Relaxed structures from a DFT study of the reaction OH* + MeSO3H → O3SMe* + H2O (surface group's replacement) on α-cristobalite SiO2(101) with 4.9 single silanols per nm²

They can include metastable forms and reference structures, such as a clean host or a free molecule. Learned potentials proposed many of the starting structures, and made any amorphous part.

A slab (CH18O66SSi32), relaxed in r2SCAN+rVV10 with the first 40 atoms held:
118
Lattice="12.8567 0 0 -2.0524 12.6918 0 0 0 25" pbc="T T F"
H 7.08 2.814 6
H 3.353 5.987 6
H -0.375 9.16 6
H 8.755 12.333 6
H 1.73 0.184 6.474
H 10.859 3.357 6.474
H 7.132 6.53 6.474
H 3.405 9.703 6.474
O 5.86 1.102 7.332
O 2.133 4.275 7.332
O 11.262 7.448 7.332
O 7.535 10.621 7.332
Si 6.589 2.542 7.355
Si 2.862 5.715 7.355
Si -0.866 8.888 7.355
Si 8.264 12.061 7.355
Si 2.254 0.294 7.843
O 9.266 0.518 7.774
Si 11.383 3.467 7.843
O 5.539 3.691 7.774
Si 7.656 6.64 7.843
O 1.812 6.864 7.774
Si 3.929 9.813 7.843
O 10.942 10.037 7.774
O 0 2.816 7.898
O 9.129 5.989 7.898
O 5.402 9.162 7.898
O 1.675 12.335 7.898
Si 5.232 0.017 8.345
O 2.383 1.84 8.29
Si 1.505 3.19 8.345
O 11.512 5.013 8.29
Si 10.634 6.363 8.345
O 7.785 8.186 8.29
Si 6.907 9.536 8.345
O 4.058 11.358 8.29
O 7.806 2.577 8.414
O 4.078 5.75 8.414
O 0.351 8.923 8.414
O 9.48 12.096 8.414
Si 9.109 1.721 8.849
Si 10.774 11.236 8.85
O 10.409 2.677 8.864
Si 5.379 4.892 8.851
O 6.678 5.85 8.862
Si 1.65 8.064 8.856
O 2.951 9.023 8.864
O -0.773 12.186 8.867
O 5.226 0.63 9.838
O 1.548 3.832 9.824
O 10.676 7.022 9.814
O 6.908 10.18 9.828
O 5.21 4.3 10.345
O 10.517 10.659 10.333
O 8.945 1.152 10.355
O 1.469 7.485 10.353
O 0.176 2.124 11.246
O 9.225 5.35 11.202
Si 4.613 0.432 11.313
Si 0.908 3.567 11.277
Si 10.014 6.762 11.255
O 5.479 8.552 11.306
Si 6.292 9.947 11.297
O 1.814 11.699 11.423
O -0.143 4.745 11.617
O 8.992 7.959 11.604
O 3.612 1.644 11.661
O 5.301 11.173 11.676
Si 11.083 10.816 11.841
Si 9.49 1.393 11.863
Si 5.718 4.535 11.866
Si 1.955 7.674 11.889
O -0.309 10.15 11.911
O 10.945 0.753 12.095
O 7.188 3.913 12.106
O 3.431 7.06 12.112
O 9.6 2.957 12.227
O 5.84 6.107 12.202
O -1.609 12.372 12.243
Si 8.73 4.312 12.349
O 2.063 9.232 12.294
O 5.843 0.518 12.371
Si 12.502 1.075 12.369
O 2.064 3.618 12.409
O 11.177 6.759 12.378
Si 4.968 7.454 12.392
O 7.481 9.968 12.389
Si 1.168 10.576 12.408
Si -0.368 5.888 12.747
Si 5.113 12.375 12.722
O 8.444 0.638 12.846
Si 3.399 2.79 12.795
O 4.677 3.778 12.842
O 0.914 6.867 12.832
Si 8.779 9.077 12.757
O 10.07 10.046 12.842
O -0.141 1.733 13.842
O 8.948 5.001 13.809
O 5.143 8.043 13.894
O 1.067 11.089 13.929
H 0.742 1.647 14.223
O 3.085 2.136 14.244
H 9.847 4.945 14.163
O -0.74 5.191 14.172
H 6.053 8.157 14.199
O 8.411 8.358 14.17
O 4.874 11.66 14.206
H 8.755 7.47 14.318
H 1.692 11.725 14.314
H -0.31 4.358 14.389
H 3.77 1.607 14.674
O 4.936 0.046 15.158
H 3.185 9.969 15.497
S 4.142 12.111 15.52
C 3.8 10.528 16.2
O 7.087 0.155 16.347
H 4.747 10.023 16.375
H 3.271 10.7 17.135

A slab (CH18O66SSi32), relaxed in r2SCAN+rVV10 with the first 40 atoms held:
118
Lattice="12.8567 0 0 -2.0524 12.6918 0 0 0 25" pbc="T T F"
H 7.08 2.814 6
H 3.353 5.987 6
H -0.375 9.16 6
H 8.755 12.333 6
H 1.73 0.184 6.474
H 10.859 3.357 6.474
H 7.132 6.53 6.474
H 3.405 9.703 6.474
O 5.86 1.102 7.332
O 2.133 4.275 7.332
O 11.262 7.448 7.332
O 7.535 10.621 7.332
Si 6.589 2.542 7.355
Si 2.862 5.715 7.355
Si -0.866 8.888 7.355
Si 8.264 12.061 7.355
Si 2.254 0.294 7.843
O 9.266 0.518 7.774
Si 11.383 3.467 7.843
O 5.539 3.691 7.774
Si 7.656 6.64 7.843
O 1.812 6.864 7.774
Si 3.929 9.813 7.843
O 10.942 10.037 7.774
O 0 2.816 7.898
O 9.129 5.989 7.898
O 5.402 9.162 7.898
O 1.675 12.335 7.898
Si 5.232 0.017 8.345
O 2.383 1.84 8.29
Si 1.505 3.19 8.345
O 11.512 5.013 8.29
Si 10.634 6.363 8.345
O 7.785 8.186 8.29
Si 6.907 9.536 8.345
O 4.058 11.358 8.29
O 7.806 2.577 8.414
O 4.078 5.75 8.414
O 0.351 8.923 8.414
O 9.48 12.096 8.414
Si 9.109 1.723 8.849
Si 5.373 4.892 8.847
O 10.409 2.678 8.865
O 6.68 5.844 8.864
Si 1.651 8.064 8.855
O 2.952 9.024 8.863
Si 10.775 11.236 8.851
O -0.773 12.186 8.866
O 5.235 0.634 9.835
O 1.555 3.84 9.819
O 10.684 6.987 9.831
O 6.913 10.176 9.831
O 5.153 4.294 10.329
O 1.483 7.479 10.349
O 10.524 10.665 10.337
O 8.948 1.167 10.361
O 0.208 2.11 11.227
Si 4.632 0.41 11.31
Si 0.928 3.56 11.274
O 9.234 5.343 11.264
Si 10.059 6.737 11.293
O 5.546 8.493 11.301
Si 6.322 9.907 11.306
O 1.853 11.669 11.404
O -0.132 4.72 11.635
O 9.047 7.946 11.634
O 3.618 1.602 11.679
O 5.302 11.104 11.71
Si 5.711 4.484 11.835
Si -1.747 10.817 11.839
Si 9.5 1.377 11.871
Si 1.987 7.662 11.88
O -0.284 10.149 11.892
O 7.178 3.82 11.961
O 10.967 0.758 12.078
O 3.466 7.042 12.084
O 5.864 6.044 12.209
O -1.586 12.373 12.249
O 9.578 2.929 12.303
Si 8.681 4.274 12.338
O 2.096 9.219 12.286
O 5.872 0.494 12.359
Si 12.524 1.076 12.356
O 2.092 3.603 12.396
O 11.221 6.721 12.412
Si 5.006 7.405 12.384
O 7.516 9.948 12.391
Si 1.196 10.558 12.396
Si 5.129 12.336 12.718
O 8.476 0.576 12.84
Si 3.408 2.758 12.801
O 4.703 3.725 12.845
Si -0.313 5.857 12.784
O 0.952 6.862 12.824
Si 8.822 9.073 12.772
O 10.104 10.054 12.852
O -0.135 1.756 13.824
O 8.779 5.005 13.791
O 5.178 7.994 13.886
O 1.072 11.089 13.909
H 0.752 1.696 14.203
O -0.523 5.166 14.232
H 6.086 8.101 14.197
O 8.463 8.367 14.194
O 4.857 11.67 14.227
O 3.073 2.118 14.252
H -0.395 4.214 14.286
H 1.745 11.638 14.338
H 8.858 7.504 14.36
H 8.898 4.452 14.566
H 3.733 1.553 14.676
O 4.927 0.019 15.228
S 4.247 12.337 15.51
O 7.169 0.66 16.005
H 3.655 10.146 16.089
C 4.24 10.932 16.563
H 5.27 10.618 16.713
H 3.788 11.247 17.502
